Relaxed structures: ScInS2

In ScInS2, every S atom was replaced by O, Se or Te. Each began in the structure of ScInS2, and the atoms and the lattice relaxed within its symmetry.

ScInS2 (P63/mmc), relaxed in vdW-DF-cx (VASP):
{"group": "P6_3/mmc", "cell": {"a": 3.687, "c": 14.768}, "sites": [["In", "2c", "1/3", "2/3", 0.25], ["S", "4f", "1/3", "2/3", 0.5983], ["Sc", "2a", 0, 0, 0]]}

ScInS2 (P63/mmc), relaxed in LDA (CP2K):
{"group": "P6_3/mmc", "cell": {"a": 3.631, "c": 14.537}, "sites": [["In", "2c", "1/3", "2/3", 0.25], ["S", "4f", "1/3", "2/3", 0.599], ["Sc", "2a", 0, 0, 0]]}

ScInO2 (P63/mmc), unstable to distortion according to a learned potential, relaxed in r2SCAN (our DFT code):
{"group": "P6_3/mmc", "cell": {"a": 3.171, "c": 12.843}, "sites": [["In", "2c", "1/3", "2/3", 0.25], ["O", "4f", "1/3", "2/3", 0.5839], ["Sc", "2a", 0, 0, 0]]}

ScInO2 (P63/mmc), unstable to distortion according to a learned potential, relaxed in PBEsol (our DFT code):
{"group": "P6_3/mmc", "cell": {"a": 3.162, "c": 12.71}, "sites": [["In", "2c", "1/3", "2/3", 0.25], ["O", "4f", "1/3", "2/3", 0.5842], ["Sc", "2a", 0, 0, 0]]}

ScInO2 (P63/mmc), unstable to distortion according to a learned potential, relaxed in vdW-DF-cx (VASP):
{"group": "P6_3/mmc", "cell": {"a": 3.176, "c": 12.734}, "sites": [["In", "2c", "1/3", "2/3", 0.25], ["O", "4f", "1/3", "2/3", 0.5845], ["Sc", "2a", 0, 0, 0]]}

ScInO2 (P63/mmc), unstable to distortion according to a learned potential, relaxed in HSE03 (our DFT code):
{"group": "P6_3/mmc", "cell": {"a": 3.177, "c": 12.853}, "sites": [["In", "2c", "1/3", "2/3", 0.25], ["O", "4f", "1/3", "2/3", 0.5833], ["Sc", "2a", 0, 0, 0]]}

ScInO2 (P63/mmc), unstable to distortion according to a learned potential, relaxed in HSE06 (our DFT code):
{"group": "P6_3/mmc", "cell": {"a": 3.176, "c": 12.845}, "sites": [["In", "2c", "1/3", "2/3", 0.25], ["O", "4f", "1/3", "2/3", 0.5833], ["Sc", "2a", 0, 0, 0]]}

ScInSe2 (P63/mmc), relaxed in PBEsol (our DFT code):
{"group": "P6_3/mmc", "cell": {"a": 3.831, "c": 15.18}, "sites": [["In", "2c", "1/3", "2/3", 0.25], ["Sc", "2a", 0, 0, 0], ["Se", "4f", "1/3", "2/3", 0.6016]]}

ScInSe2 (P63/mmc), relaxed in vdW-DF-cx (VASP):
{"group": "P6_3/mmc", "cell": {"a": 3.849, "c": 15.272}, "sites": [["In", "2c", "1/3", "2/3", 0.25], ["Sc", "2a", 0, 0, 0], ["Se", "4f", "1/3", "2/3", 0.6013]]}

ScInSe2 (P63/mmc), relaxed in HSE03 (our DFT code):
{"group": "P6_3/mmc", "cell": {"a": 3.907, "c": 15.444}, "sites": [["In", "2c", "1/3", "2/3", 0.25], ["Sc", "2a", 0, 0, 0], ["Se", "4f", "1/3", "2/3", 0.5987]]}

ScInTe2 (P63/mmc), relaxed in PBEsol (our DFT code):
{"group": "P6_3/mmc", "cell": {"a": 4.099, "c": 15.938}, "sites": [["In", "2c", "1/3", "2/3", 0.25], ["Sc", "2a", 0, 0, 0], ["Te", "4f", "1/3", "2/3", 0.6064]]}

ScInTe2 (P63/mmc), relaxed in vdW-DF-cx (VASP):
{"group": "P6_3/mmc", "cell": {"a": 4.118, "c": 16.043}, "sites": [["In", "2c", "1/3", "2/3", 0.25], ["Sc", "2a", 0, 0, 0], ["Te", "4f", "1/3", "2/3", 0.6058]]}

ScInTe2 (P63/mmc), relaxed in HSE03 (our DFT code):
{"group": "P6_3/mmc", "cell": {"a": 4.197, "c": 16.23}, "sites": [["In", "2c", "1/3", "2/3", 0.25], ["Sc", "2a", 0, 0, 0], ["Te", "4f", "1/3", "2/3", 0.6029]]}

ScInTe2 (P63/mmc), relaxed in HSE06 (our DFT code):
{"group": "P6_3/mmc", "cell": {"a": 4.195, "c": 16.236}, "sites": [["In", "2c", "1/3", "2/3", 0.25], ["Sc", "2a", 0, 0, 0], ["Te", "4f", "1/3", "2/3", 0.6027]]}

ScInTe2 (P63/mmc), relaxed in LDA (CP2K):
{"group": "P6_3/mmc", "cell": {"a": 4.075, "c": 15.781}, "sites": [["In", "2c", "1/3", "2/3", 0.25], ["Sc", "2a", 0, 0, 0], ["Te", "4f", "1/3", "2/3", 0.6064]]}

ScInSe2 (P63/mmc), held on the lattice of ScInS2, relaxed in r2SCAN (our DFT code):
{"group": "P6_3/mmc", "cell": {"a": 3.738, "c": 14.89}, "sites": [["In", "2c", "1/3", "2/3", 0.25], ["Sc", "2a", 0, 0, 0], ["Se", "4f", "1/3", "2/3", 0.6042]]}

ScInSe2 (P63/mmc), held on the lattice of ScInS2, relaxed in PBEsol (our DFT code):
{"group": "P6_3/mmc", "cell": {"a": 3.672, "c": 14.683}, "sites": [["In", "2c", "1/3", "2/3", 0.25], ["Sc", "2a", 0, 0, 0], ["Se", "4f", "1/3", "2/3", 0.6063]]}

ScInSe2 (P63/mmc), held on the lattice of ScInS2, relaxed in vdW-DF-cx (VASP):
{"group": "P6_3/mmc", "cell": {"a": 3.686, "c": 14.767}, "sites": [["In", "2c", "1/3", "2/3", 0.25], ["Sc", "2a", 0, 0, 0], ["Se", "4f", "1/3", "2/3", 0.6059]]}

ScInSe2 (P63/mmc), held on the lattice of ScInS2, relaxed in HSE03 (our DFT code):
{"group": "P6_3/mmc", "cell": {"a": 3.739, "c": 14.942}, "sites": [["In", "2c", "1/3", "2/3", 0.25], ["Sc", "2a", 0, 0, 0], ["Se", "4f", "1/3", "2/3", 0.6035]]}

ScInSe2 (P63/mmc), held on the lattice of ScInS2, relaxed in HSE06 (our DFT code):
{"group": "P6_3/mmc", "cell": {"a": 3.738, "c": 14.942}, "sites": [["In", "2c", "1/3", "2/3", 0.25], ["Sc", "2a", 0, 0, 0], ["Se", "4f", "1/3", "2/3", 0.6033]]}
